Relaxed structures from a DFT study of Hf on Se's site in free-standing monolayer 1T-HfSe2

They can include metastable forms and reference structures, such as a clean host or a free molecule. Learned potentials proposed many of the starting structures, and made any amorphous part.

A slab (Hf37Se71, charge +1, net moment 1 μB), relaxed in HSE06:
108
Lattice="22.623 0 0 -11.3115 19.5921 0 0 0 19" pbc="T T F"
Se 1.936 0.936 7.75
Se 20.688 0.933 7.752
Se 4.051 4.503 7.756
Se 18.572 4.503 7.756
Se 5.73 1.083 7.929
Se 16.895 1.084 7.931
Se 9.458 1.103 8.018
Se 13.166 1.103 8.018
Se 7.639 4.399 7.993
Se 14.984 4.398 7.993
Se -1.87 7.643 8.003
Se 1.869 7.642 8.005
Se 5.719 7.688 8.032
Se 16.903 7.688 8.03
Se -7.532 17.331 7.997
Se 7.533 17.33 7.999
Se -3.756 17.375 8.027
Se 0.001 17.392 8.044
Se 3.758 17.374 8.028
Se 11.311 17.403 8.026
Se 11.311 4.394 8.05
Se 9.451 7.667 8.088
Se 13.17 7.666 8.087
Se -3.779 10.879 8.091
Se 0 10.871 8.085
Se 3.78 10.879 8.093
Se 7.557 10.908 8.121
Se 11.311 10.914 8.131
Se 15.065 10.908 8.119
Se -5.659 14.118 8.089
Se -1.886 14.119 8.082
Se 1.888 14.118 8.083
Se 5.66 14.117 8.091
Se 9.435 14.154 8.115
Se 13.187 14.154 8.114
Se -0.001 4.252 8.204
Hf 20.369 3.146 9.012
Hf 2.254 3.15 9.013
Hf 0.003 0.057 9.421
Hf -7.461 19.538 9.434
Hf 7.461 19.536 9.437
Hf 5.789 3.284 9.489
Hf 16.832 3.286 9.491
Hf 3.797 6.519 9.474
Hf 18.826 6.521 9.473
Hf -3.733 19.572 9.527
Hf 3.734 19.573 9.527
Hf 9.462 3.279 9.603
Hf 13.159 3.279 9.604
Hf -0.001 6.597 9.577
Hf 7.565 6.562 9.612
Hf 15.058 6.563 9.61
Hf -1.899 9.793 9.625
Hf 1.898 9.792 9.626
Hf 0 13.044 9.644
Hf -9.427 16.343 9.629
Hf -5.64 16.302 9.606
Hf -1.876 16.307 9.609
Hf 1.877 16.307 9.61
Hf 5.64 16.3 9.609
Hf 9.429 16.344 9.631
Hf 0 19.577 9.582
Hf 11.311 6.56 9.657
Hf 5.656 9.789 9.666
Hf 9.431 9.819 9.684
Hf 13.191 9.82 9.682
Hf 16.966 9.79 9.663
Hf -3.772 13.051 9.658
Hf 3.772 13.05 9.66
Hf 7.545 13.06 9.684
Hf 11.312 13.084 9.691
Hf 15.079 13.061 9.682
Se 3.733 2.185 10.916
Se 18.89 2.185 10.917
Hf -0.001 3.507 10.913
Se -1.96 5.248 10.965
Se 1.957 5.247 10.965
Se -9.448 18.661 11.035
Se 9.452 18.662 11.035
Se 7.531 2.167 11.108
Se 15.091 2.167 11.108
Se 5.648 5.41 11.082
Se 16.974 5.412 11.082
Se -3.766 8.633 11.147
Se 3.766 8.632 11.148
Se -5.664 18.543 11.09
Se -1.894 18.51 11.14
Se 1.895 18.51 11.14
Se 5.664 18.542 11.092
Se 11.311 2.162 11.163
Se 9.422 5.435 11.18
Se 13.2 5.436 11.179
Se -0.001 8.648 11.198
Se 7.537 8.69 11.217
Se 11.312 8.713 11.237
Se 15.086 8.691 11.215
Se -1.881 11.942 11.203
Se 1.88 11.941 11.204
Se -5.653 11.978 11.224
Se 5.653 11.977 11.226
Se 13.199 11.994 11.249
Se -3.767 15.249 11.187
Se 0 15.236 11.184
Se 3.767 15.249 11.188
Se -7.542 15.296 11.194
Se 7.544 15.296 11.196
Se 11.312 15.306 11.21
Se 9.425 11.994 11.25

A slab (Hf37Se71, charge +1, net moment 3 μB), relaxed in HSE06:
108
Lattice="22.623 0 0 -11.3115 19.5921 0 0 0 19" pbc="T T F"
Se 20.623 1.02 7.602
Se 1.975 1.135 7.821
Se 0.086 4.407 7.821
Se 18.716 4.41 7.868
Se 11.292 17.272 7.871
Se 16.898 1.1 7.985
Se 3.843 4.396 8.038
Se -1.903 7.632 8.029
Se 7.517 17.35 7.986
Se -7.538 17.393 8.029
Se 5.701 1.128 8.077
Se 13.171 1.108 8.135
Se 15.023 4.377 8.107
Se 1.942 7.638 8.078
Se 16.935 7.627 8.115
Se -3.791 10.881 8.124
Se 0.005 10.886 8.116
Se -5.669 14.134 8.124
Se -1.892 14.146 8.134
Se 1.887 14.142 8.139
Se 5.659 14.118 8.136
Se 9.417 14.088 8.108
Se 13.188 14.118 8.114
Se -3.767 17.418 8.116
Se -0.006 17.421 8.138
Se 3.753 17.405 8.094
Se 9.431 1.112 8.159
Se 7.554 4.377 8.183
Se 11.3 4.37 8.197
Se 5.682 7.619 8.183
Se 9.428 7.621 8.225
Se 13.175 7.62 8.193
Se 3.794 10.877 8.16
Se 7.549 10.867 8.198
Se 11.302 10.866 8.193
Se 15.063 10.874 8.165
Hf -0.012 0.021 9.087
Hf 20.746 3.245 9.081
Hf 18.858 0.003 9.381
Hf 1.942 3.298 9.392
Hf 16.959 3.286 9.521
Hf 0 6.535 9.519
Hf 9.441 16.311 9.522
Hf -7.537 19.589 9.519
Hf 18.86 6.498 9.585
Hf -1.894 9.787 9.649
Hf -5.668 16.324 9.649
Hf 5.65 16.331 9.636
Hf 13.172 16.349 9.584
Hf 3.771 19.584 9.636
Hf 5.677 3.259 9.694
Hf 9.436 3.267 9.748
Hf 13.198 3.259 9.73
Hf 15.084 6.537 9.712
Hf 3.778 6.552 9.694
Hf 1.878 9.8 9.675
Hf 5.662 9.804 9.749
Hf 16.967 9.785 9.702
Hf -3.781 13.055 9.69
Hf -0.008 13.058 9.688
Hf 3.766 13.064 9.705
Hf 7.537 13.066 9.731
Hf 11.318 13.061 9.712
Hf 15.073 13.066 9.702
Hf -1.892 16.321 9.688
Hf 1.879 16.323 9.684
Hf -3.769 19.584 9.675
Hf 0 19.587 9.704
Hf 7.546 6.533 9.778
Hf 11.316 6.534 9.781
Hf 9.431 9.798 9.781
Hf 13.2 9.798 9.752
Se 19.014 2.174 11.005
Se -1.815 5.205 10.968
Se 9.506 18.646 11.006
Se -9.592 18.68 10.97
Se 3.621 2.171 11.098
Se 1.805 5.315 11.098
Se 5.76 18.564 11.11
Se 15.173 2.178 11.184
Se 17.033 5.382 11.173
Se -3.741 8.631 11.197
Se -0.015 8.623 11.169
Se -1.891 11.942 11.232
Se 1.874 11.957 11.249
Se -3.799 15.249 11.231
Se -0.003 15.237 11.245
Se -7.593 15.301 11.196
Se 3.793 15.264 11.233
Se 7.588 15.317 11.185
Se 11.293 15.326 11.173
Se -5.736 18.532 11.169
Se -1.905 18.502 11.248
Se 1.918 18.51 11.233
Se 7.497 2.158 11.266
Se 11.32 2.161 11.288
Se 5.61 5.416 11.271
Se 9.422 5.427 11.328
Se 13.232 5.427 11.296
Se 3.732 8.679 11.266
Se 7.526 8.712 11.328
Se 11.322 8.714 11.332
Se 15.107 8.694 11.284
Se -5.657 11.972 11.254
Se 5.647 11.989 11.289
Se 9.431 12.012 11.297
Se 13.197 12.001 11.284
Hf 21.57 1.571 11.398

A slab (Hf37Se71, charge +1, net moment 1 μB), relaxed in HSE06:
108
Lattice="22.623 0 0 -11.3115 19.5921 0 0 0 19" pbc="T T F"
Se 20.629 1.028 7.503
Se 1.939 1.139 7.854
Se 0.069 4.374 7.856
Se 18.752 4.372 7.919
Se 11.278 17.32 7.913
Se 16.931 1.114 7.999
Se 3.867 4.408 8.013
Se -1.896 7.619 8.027
Se -7.544 17.407 8.026
Se 7.544 17.374 7.995
Se 5.693 1.123 8.078
Se 9.434 1.111 8.146
Se 13.184 1.108 8.123
Se 15.019 4.385 8.089
Se 1.933 7.632 8.075
Se 16.944 7.622 8.11
Se -3.781 10.881 8.114
Se 0.001 10.883 8.103
Se 3.793 10.879 8.138
Se -5.663 14.143 8.113
Se -1.89 14.148 8.122
Se 1.887 14.147 8.118
Se 5.665 14.13 8.115
Se 9.422 14.079 8.08
Se 13.19 14.128 8.105
Se -3.77 17.418 8.106
Se -0.003 17.421 8.121
Se 3.765 17.414 8.079
Se 7.556 4.376 8.17
Se 11.3 4.37 8.179
Se 5.684 7.618 8.167
Se 9.429 7.618 8.207
Se 13.179 7.62 8.177
Se 7.551 10.864 8.171
Se 11.305 10.866 8.172
Se 15.07 10.876 8.151
Hf 22.518 0.1 9.14
Hf 20.77 3.125 9.144
Hf 18.926 0.043 9.356
Hf 1.986 3.323 9.365
Hf 3.737 0.001 9.528
Hf 16.925 3.313 9.51
Hf -0.016 6.502 9.528
Hf 9.446 16.265 9.502
Hf -3.736 6.477 9.582
Hf -1.889 9.782 9.649
Hf -5.67 16.331 9.649
Hf 5.66 16.344 9.625
Hf -9.456 16.384 9.577
Hf 3.788 19.587 9.63
Hf 5.69 3.255 9.687
Hf 9.438 3.263 9.731
Hf 13.188 3.257 9.717
Hf 3.779 6.566 9.685
Hf 15.085 6.555 9.703
Hf -5.643 9.784 9.683
Hf 1.87 9.792 9.656
Hf 5.659 9.807 9.723
Hf 13.207 9.802 9.729
Hf -7.545 13.079 9.681
Hf -3.778 13.057 9.68
Hf -0.005 13.059 9.673
Hf 3.765 13.066 9.677
Hf 7.529 13.057 9.706
Hf 11.334 13.051 9.695
Hf -1.89 16.324 9.676
Hf 1.888 16.328 9.667
Hf -3.782 19.581 9.662
Hf 0.001 19.585 9.684
Hf 7.547 6.534 9.766
Hf 11.314 6.534 9.767
Hf 9.431 9.796 9.762
Se -1.822 5.212 10.991
Se -9.595 18.672 10.988
Se 3.627 2.182 11.094
Se 18.958 2.186 11.088
Se 1.819 5.316 11.093
Se 5.795 18.582 11.085
Se 9.487 18.586 11.083
Se 15.159 2.179 11.176
Se 17.026 5.385 11.167
Se -3.743 8.632 11.187
Se -0.009 8.626 11.162
Se -1.886 11.946 11.22
Se -5.657 11.973 11.236
Se 1.881 11.962 11.226
Se 0.004 15.24 11.228
Se -7.595 15.3 11.185
Se -3.796 15.251 11.221
Se 3.8 15.268 11.212
Se 7.583 15.302 11.168
Se 11.29 15.317 11.16
Se -5.733 18.536 11.164
Se -1.897 18.504 11.232
Se 1.927 18.512 11.216
Se 7.505 2.158 11.257
Se 11.321 2.16 11.274
Se 5.616 5.42 11.259
Se 9.426 5.427 11.312
Se 13.23 5.43 11.279
Se 3.737 8.687 11.252
Se 7.526 8.717 11.308
Se 11.326 8.718 11.31
Se 15.108 8.7 11.272
Se 5.647 11.99 11.265
Se 9.431 12.009 11.271
Se 13.201 12.001 11.269
Hf 21.4 1.466 11.497

A slab (Hf37Se71), relaxed in HSE06:
108
Lattice="22.623 0 0 -11.3115 19.5921 0 0 0 19" pbc="T T F"
Se 1.997 1.022 7.511
Se 20.689 1.133 7.878
Se -0.064 4.374 7.875
Se 3.901 4.389 7.929
Se 11.345 17.286 7.93
Se 5.712 1.104 8.024
Se 18.772 4.399 8.039
Se 1.902 7.623 8.045
Se -7.527 17.359 8.024
Se 7.546 17.399 8.047
Se 16.933 1.118 8.1
Se 7.586 4.368 8.123
Se -1.929 7.633 8.098
Se 5.68 7.624 8.126
Se 0.002 10.884 8.133
Se 3.784 10.881 8.138
Se 5.666 14.141 8.139
Se 9.434 14.127 8.126
Se 13.207 14.104 8.122
Se -3.761 17.409 8.129
Se 3.772 17.414 8.134
Se 9.437 1.099 8.157
Se 13.188 1.104 8.172
Se 11.322 4.363 8.199
Se 15.073 4.371 8.187
Se 9.444 7.617 8.193
Se 13.197 7.619 8.221
Se 16.948 7.618 8.187
Se -3.788 10.884 8.17
Se 7.557 10.875 8.171
Se 11.322 10.87 8.192
Se 15.079 10.871 8.198
Se -5.66 14.136 8.156
Se -1.888 14.147 8.159
Se 1.89 14.147 8.153
Se 0.001 17.419 8.16
Hf 0.134 0.082 9.161
Hf 1.883 3.111 9.154
Hf 3.682 0.051 9.378
Hf 20.661 3.309 9.39
Hf 0.034 6.487 9.546
Hf 7.597 19.584 9.548
Hf 5.627 3.275 9.567
Hf 3.743 6.462 9.605
Hf 13.172 16.349 9.568
Hf 9.473 16.387 9.606
Hf 7.506 -0.002 9.675
Hf 16.941 3.249 9.701
Hf 9.399 3.255 9.736
Hf 13.175 3.26 9.748
Hf 7.531 6.527 9.71
Hf -3.77 6.561 9.701
Hf -5.663 9.818 9.747
Hf -1.867 9.786 9.686
Hf 1.894 9.774 9.674
Hf 5.651 9.773 9.707
Hf 9.418 9.801 9.746
Hf -7.547 13.091 9.734
Hf -3.772 13.068 9.721
Hf 0.005 13.058 9.707
Hf 3.786 13.053 9.705
Hf 7.559 13.078 9.707
Hf 11.309 13.073 9.709
Hf -1.893 16.331 9.712
Hf 1.891 16.325 9.707
Hf 5.679 16.33 9.676
Hf -5.672 16.358 9.676
Hf -0.007 19.59 9.721
Hf 3.789 19.581 9.687
Hf 11.307 6.53 9.774
Hf 15.083 6.531 9.775
Hf 13.195 9.802 9.774
Se 1.828 5.219 11.011
Se 9.589 18.664 11.015
Se 3.652 2.186 11.096
Se 19.003 2.18 11.114
Se -1.812 5.311 11.113
Se -9.489 18.599 11.099
Se -5.796 18.585 11.133
Se 7.472 2.175 11.218
Se 5.597 5.391 11.199
Se 0.015 8.622 11.185
Se 3.751 8.632 11.209
Se 1.892 11.942 11.246
Se 3.801 15.247 11.247
Se -7.574 15.297 11.218
Se 7.597 15.292 11.21
Se 11.327 15.314 11.2
Se 5.737 18.533 11.187
Se 11.306 2.166 11.297
Se 15.125 2.159 11.275
Se 9.394 5.432 11.298
Se 13.2 5.428 11.324
Se 17.009 5.419 11.273
Se -3.734 8.68 11.274
Se 7.523 8.692 11.285
Se 11.303 8.713 11.322
Se 15.096 8.712 11.323
Se -5.649 11.982 11.296
Se -1.876 11.956 11.259
Se 5.663 11.969 11.257
Se 9.431 11.997 11.285
Se 13.19 12.006 11.297
Se 0.005 15.235 11.263
Se -3.795 15.263 11.257
Se -1.919 18.512 11.257
Se 1.905 18.504 11.26
Hf 1.191 1.487 11.489

A slab (Hf37Se71, net moment 2 μB), relaxed in HSE06:
108
Lattice="22.623 0 0 -11.3115 19.5921 0 0 0 19" pbc="T T F"
Se 20.607 1.014 7.533
Se 1.956 1.119 7.849
Se 0.062 4.399 7.849
Se 18.753 4.376 7.909
Se 11.282 17.318 7.906
Se 16.92 1.092 8.012
Se 3.821 4.382 8.03
Se -1.901 7.624 8.042
Se -7.544 17.4 8.043
Se 7.52 17.373 8.01
Se 5.688 1.116 8.086
Se 13.184 1.097 8.141
Se 15.044 4.365 8.111
Se 1.925 7.632 8.084
Se 16.949 7.62 8.118
Se -3.785 10.88 8.133
Se -0.002 10.883 8.125
Se -5.667 14.14 8.134
Se -1.893 14.146 8.145
Se 1.885 14.146 8.145
Se 5.657 14.135 8.138
Se 9.417 14.111 8.107
Se 13.189 14.134 8.117
Se -3.773 17.415 8.127
Se -0.004 17.418 8.147
Se 3.761 17.411 8.111
Se 9.43 1.101 8.158
Se 7.545 4.37 8.169
Se 11.302 4.363 8.183
Se 5.672 7.614 8.167
Se 9.427 7.619 8.204
Se 13.183 7.618 8.18
Se 3.784 10.881 8.154
Se 7.544 10.871 8.179
Se 11.304 10.872 8.178
Se 15.071 10.878 8.162
Hf 22.518 0.112 9.173
Hf 20.782 3.119 9.174
Hf 18.95 0.056 9.416
Hf 1.903 3.276 9.401
Hf 3.725 0.004 9.536
Hf 17.006 3.267 9.541
Hf -0.019 6.491 9.535
Hf 9.447 16.361 9.537
Hf 18.883 6.456 9.591
Hf 13.146 16.391 9.59
Hf 11.318 -0.002 9.706
Hf 15.119 -0.001 9.657
Hf 5.657 3.254 9.678
Hf 9.437 3.263 9.73
Hf 13.218 3.254 9.717
Hf 3.763 6.537 9.677
Hf 15.099 6.523 9.699
Hf -1.895 9.773 9.668
Hf 1.872 9.786 9.677
Hf 5.66 9.807 9.727
Hf 13.203 9.8 9.732
Hf 16.971 9.773 9.702
Hf -3.787 13.053 9.699
Hf -0.007 13.055 9.695
Hf 3.772 13.068 9.703
Hf 7.543 13.085 9.712
Hf 11.313 13.081 9.696
Hf 15.063 13.077 9.702
Hf -5.681 16.331 9.67
Hf -1.894 16.324 9.697
Hf 1.891 16.33 9.696
Hf 5.673 16.359 9.654
Hf -3.786 19.585 9.681
Hf 7.539 6.529 9.752
Hf 11.32 6.531 9.756
Hf 9.431 9.802 9.754
Se -1.82 5.213 11.011
Se -9.594 18.675 11.012
Se 3.618 2.18 11.11
Se 18.971 2.187 11.087
Se 1.811 5.309 11.109
Se 5.78 18.574 11.131
Se 9.495 18.598 11.085
Se 15.16 2.181 11.196
Se 17.028 5.389 11.182
Se -3.747 8.625 11.2
Se -0.012 8.62 11.176
Se -1.891 11.942 11.238
Se 1.878 11.955 11.246
Se -3.8 15.248 11.239
Se -0.003 15.236 11.25
Se -7.602 15.299 11.2
Se 3.796 15.262 11.237
Se 7.584 15.303 11.193
Se 11.295 15.317 11.179
Se -5.739 18.536 11.178
Se -1.904 18.506 11.249
Se 1.919 18.513 11.239
Se 7.493 2.167 11.255
Se 11.317 2.168 11.277
Se 5.611 5.417 11.255
Se 9.421 5.429 11.304
Se 13.228 5.429 11.28
Se 3.738 8.672 11.252
Se 7.527 8.711 11.302
Se 11.319 8.712 11.307
Se 15.1 8.691 11.273
Se -5.663 11.969 11.253
Se 5.651 11.982 11.273
Se 9.43 12.007 11.277
Se 13.19 11.997 11.272
Hf 21.5 1.525 11.467

A slab (Hf37Se71, net moment 4 μB), relaxed in HSE06:
108
Lattice="22.623 0 0 -11.3115 19.5921 0 0 0 19" pbc="T T F"
Se 2.018 1.014 7.609
Se 20.626 1.142 7.853
Se -0.1 4.423 7.854
Se 3.908 4.417 7.877
Se 11.324 17.265 7.877
Se 5.728 1.104 8.015
Se -7.518 17.345 8.014
Se 16.92 1.128 8.111
Se 7.596 4.376 8.142
Se 18.808 4.38 8.087
Se -1.943 7.639 8.111
Se 1.896 7.641 8.063
Se 5.688 7.631 8.145
Se 9.432 14.118 8.146
Se 13.204 14.091 8.14
Se -3.755 17.407 8.127
Se 7.529 17.394 8.065
Se 9.452 1.107 8.171
Se 13.193 1.112 8.198
Se 11.323 4.368 8.229
Se 15.074 4.373 8.222
Se 9.446 7.62 8.225
Se 16.947 7.616 8.222
Se -3.792 10.876 8.197
Se -0.009 10.888 8.154
Se 3.787 10.884 8.164
Se 7.557 10.876 8.199
Se 11.32 10.866 8.225
Se 15.075 10.866 8.228
Se -5.659 14.118 8.169
Se -1.889 14.143 8.181
Se 1.89 14.148 8.177
Se 5.665 14.136 8.165
Se 0.004 17.422 8.181
Se 3.764 17.421 8.156
Se 13.198 7.618 8.256
Hf 0.01 0.026 9.085
Hf 1.869 3.245 9.09
Hf 3.755 0.009 9.399
Hf 20.731 3.268 9.477
Hf 18.855 0.004 9.557
Hf 5.653 3.285 9.551
Hf -0.002 6.527 9.558
Hf 3.754 6.488 9.605
Hf 13.179 16.318 9.55
Hf 9.456 16.364 9.609
Hf 11.31 -0.001 9.745
Hf 15.089 0 9.719
Hf 16.975 3.26 9.729
Hf -3.762 6.526 9.73
Hf 7.535 6.535 9.742
Hf -1.882 9.79 9.719
Hf 1.891 9.782 9.688
Hf 5.652 9.784 9.736
Hf -3.771 13.063 9.744
Hf 0.004 13.055 9.731
Hf 3.778 13.058 9.732
Hf 7.551 13.072 9.737
Hf 11.305 13.065 9.741
Hf -5.656 16.337 9.673
Hf -1.884 16.326 9.726
Hf 1.893 16.326 9.732
Hf 5.671 16.329 9.691
Hf -3.78 19.587 9.674
Hf 9.426 3.258 9.762
Hf 13.202 3.264 9.784
Hf 11.312 6.53 9.81
Hf 15.089 6.527 9.808
Hf -5.652 9.792 9.783
Hf 9.424 9.797 9.782
Hf 13.198 9.797 9.81
Hf -7.535 13.065 9.761
Se 3.585 2.174 11.021
Se 1.82 5.2 10.997
Se -9.515 18.66 11.019
Se 9.605 18.685 10.997
Se -5.768 18.568 11.142
Se 7.441 2.183 11.222
Se 19 2.156 11.152
Se -1.794 5.325 11.152
Se 5.585 5.383 11.199
Se 0.017 8.623 11.209
Se 3.742 8.625 11.232
Se -7.595 15.321 11.221
Se 7.598 15.305 11.234
Se 11.329 15.328 11.2
Se 5.738 18.532 11.21
Se 11.3 2.163 11.323
Se 15.128 2.162 11.31
Se 9.39 5.428 11.328
Se 17.015 5.414 11.315
Se -3.734 8.675 11.31
Se 7.516 8.692 11.316
Se 1.891 11.943 11.271
Se -5.649 11.989 11.322
Se -1.877 11.957 11.29
Se 5.658 11.972 11.291
Se 9.427 12.002 11.316
Se 13.192 12.011 11.327
Se -0.001 15.239 11.289
Se 3.799 15.248 11.272
Se -3.797 15.264 11.27
Se -1.921 18.513 11.271
Se 1.903 18.505 11.291
Hf 0.996 1.594 11.391
Se 13.203 5.428 11.36
Se 11.301 8.714 11.363
Se 15.097 8.71 11.359

A slab (Hf37Se71), relaxed in HSE06:
108
Lattice="22.623 0 0 -11.3115 19.5921 0 0 0 19" pbc="T T F"
Se 20.618 1.018 7.519
Se 1.946 1.129 7.875
Se 0.066 4.386 7.875
Se 18.728 4.389 7.938
Se 11.28 17.289 7.94
Se 16.913 1.103 8.039
Se 7.527 17.36 8.04
Se 5.691 1.117 8.11
Se 3.84 4.394 8.053
Se 15.036 4.37 8.144
Se -1.903 7.627 8.063
Se 1.929 7.636 8.11
Se 16.941 7.626 8.15
Se 9.418 14.102 8.147
Se -7.544 17.396 8.065
Se 3.761 17.409 8.144
Se 9.434 1.104 8.187
Se 13.185 1.1 8.174
Se 7.55 4.373 8.202
Se 11.301 4.365 8.22
Se 5.676 7.618 8.202
Se 9.428 7.621 8.245
Se 13.179 7.619 8.22
Se -3.786 10.881 8.164
Se -0.002 10.886 8.153
Se 3.788 10.884 8.189
Se 7.546 10.871 8.222
Se 11.302 10.87 8.222
Se 15.066 10.876 8.201
Se -5.667 14.138 8.164
Se -1.892 14.146 8.176
Se 1.887 14.147 8.179
Se 5.66 14.134 8.176
Se 13.189 14.124 8.152
Se -3.771 17.412 8.153
Se -0.002 17.418 8.178
Hf 22.5 0.094 9.168
Hf 20.757 3.113 9.165
Hf 18.952 0.057 9.399
Hf 1.937 3.295 9.407
Hf 16.998 3.275 9.576
Hf -0.028 6.488 9.556
Hf 18.883 6.459 9.619
Hf 9.451 16.349 9.579
Hf 13.149 16.389 9.621
Hf -7.593 19.589 9.557
Hf 5.672 3.251 9.709
Hf 15.094 6.528 9.736
Hf 3.766 6.552 9.709
Hf -1.893 9.774 9.696
Hf 1.869 9.786 9.704
Hf 16.973 9.773 9.734
Hf -3.785 13.053 9.731
Hf -0.005 13.057 9.728
Hf 3.772 13.069 9.739
Hf 11.315 13.074 9.738
Hf 15.065 13.078 9.735
Hf -5.679 16.331 9.697
Hf -1.891 16.325 9.728
Hf 1.893 16.331 9.73
Hf 5.673 16.36 9.691
Hf -3.788 19.583 9.703
Hf 0.007 19.59 9.737
Hf 3.809 19.59 9.689
Hf 9.442 3.26 9.764
Hf 13.22 3.254 9.754
Hf 7.539 6.53 9.792
Hf 11.317 6.529 9.799
Hf 5.66 9.812 9.766
Hf 9.428 9.801 9.801
Hf 13.204 9.801 9.776
Hf 7.543 13.087 9.757
Se -1.824 5.214 11.023
Se -9.592 18.671 11.025
Se 3.618 2.179 11.126
Se 18.977 2.184 11.104
Se 1.81 5.309 11.126
Se 5.794 18.584 11.148
Se 9.493 18.607 11.106
Se 15.157 2.177 11.231
Se 17.03 5.388 11.215
Se -3.747 8.627 11.229
Se -0.013 8.618 11.201
Se -7.598 15.298 11.231
Se 7.578 15.303 11.234
Se 11.296 15.32 11.218
Se -5.74 18.537 11.201
Se 7.493 2.161 11.287
Se 11.315 2.166 11.313
Se 5.61 5.415 11.286
Se 9.42 5.426 11.343
Se 13.229 5.429 11.32
Se 3.733 8.674 11.288
Se 7.524 8.709 11.344
Se 15.102 8.691 11.313
Se -1.89 11.941 11.269
Se -5.661 11.969 11.285
Se 1.877 11.954 11.278
Se 5.648 11.981 11.315
Se 9.431 12.007 11.323
Se 13.193 11.998 11.314
Se -3.8 15.25 11.269
Se -0.004 15.236 11.283
Se 3.796 15.264 11.274
Se -1.905 18.506 11.277
Se 1.92 18.513 11.272
Se 11.319 8.711 11.35
Hf 21.469 1.51 11.481

A slab (Hf37Se71, charge -1, net moment 1 μB), relaxed in r2SCAN+rVV10:
108
Lattice="22.5286 0 0 -11.2643 19.5103 0 0 0 19" pbc="T T F"
Se 2.004 1.014 7.541
Se 20.579 1.113 7.854
Se -0.057 4.387 7.854
Se 3.867 4.373 7.892
Se 11.298 17.229 7.911
Se 5.691 1.081 7.996
Se 18.724 4.37 8.024
Se 1.894 7.596 8.046
Se -7.477 17.285 8.015
Se 7.511 17.321 8.046
Se 9.397 1.087 8.141
Se 16.859 1.111 8.088
Se 7.548 4.347 8.096
Se -1.916 7.608 8.097
Se 5.645 7.594 8.115
Se 0.004 10.839 8.147
Se 3.765 10.835 8.149
Se 5.639 14.08 8.147
Se 9.392 14.076 8.122
Se 13.155 14.059 8.115
Se -3.739 17.332 8.128
Se 3.755 17.337 8.138
Se 13.134 1.092 8.16
Se 11.277 4.343 8.172
Se 15.018 4.352 8.168
Se 9.4 7.589 8.17
Se 13.144 7.591 8.2
Se 16.884 7.586 8.174
Se -3.764 10.841 8.175
Se 7.521 10.834 8.164
Se 11.274 10.832 8.18
Se 15.022 10.83 8.188
Se -5.631 14.075 8.157
Se -1.875 14.084 8.171
Se 1.881 14.085 8.168
Se 0.005 17.34 8.165
Hf 0.112 0.092 9.159
Hf 1.861 3.109 9.165
Hf 3.68 0.043 9.407
Hf 20.627 3.269 9.393
Hf 18.827 -0.002 9.535
Hf 5.572 3.242 9.543
Hf 0.033 6.451 9.541
Hf 3.729 6.412 9.595
Hf -9.408 16.319 9.568
Hf 9.44 16.325 9.602
Hf 7.467 0.008 9.662
Hf 11.255 0.002 9.715
Hf 9.343 3.242 9.704
Hf 16.891 3.239 9.68
Hf 13.119 3.25 9.726
Hf -3.741 6.512 9.683
Hf 7.486 6.484 9.683
Hf 11.251 6.503 9.742
Hf 15.022 6.503 9.748
Hf -1.861 9.738 9.696
Hf 1.888 9.718 9.687
Hf 5.629 9.723 9.708
Hf -5.639 9.774 9.739
Hf 9.38 9.758 9.731
Hf -7.521 13.048 9.726
Hf -3.758 13.015 9.729
Hf 0.006 12.999 9.723
Hf 3.772 12.993 9.717
Hf 7.534 13.02 9.709
Hf 11.271 13.038 9.698
Hf -5.658 16.293 9.669
Hf -1.891 16.266 9.718
Hf 1.883 16.257 9.717
Hf 5.659 16.262 9.681
Hf 3.775 19.505 9.685
Hf 13.134 9.766 9.751
Se 1.81 5.182 11.019
Se 9.549 18.602 11.013
Se 3.646 2.184 11.075
Se 18.927 2.173 11.104
Se -1.805 5.28 11.114
Se -9.473 18.542 11.089
Se -5.764 18.504 11.143
Se 7.441 2.172 11.204
Se 5.577 5.363 11.186
Se 0.014 8.578 11.191
Se 3.739 8.582 11.212
Se -7.546 15.241 11.22
Se 7.572 15.234 11.211
Se 11.278 15.252 11.194
Se 5.714 18.461 11.184
Se 11.257 2.165 11.273
Se 15.067 2.16 11.256
Se 9.352 5.406 11.269
Se 13.142 5.408 11.297
Se 16.936 5.395 11.254
Se -3.723 8.63 11.266
Se 7.494 8.647 11.268
Se 11.258 8.672 11.304
Se 15.028 8.672 11.304
Se -5.632 11.93 11.291
Se -1.873 11.902 11.269
Se 1.887 11.887 11.258
Se 5.643 11.915 11.26
Se 9.395 11.945 11.274
Se 13.134 11.957 11.284
Se -3.781 15.201 11.259
Se 0.006 15.174 11.273
Se 3.788 15.185 11.254
Se -1.914 18.442 11.252
Se 1.895 18.434 11.259
Hf 1.155 1.536 11.459
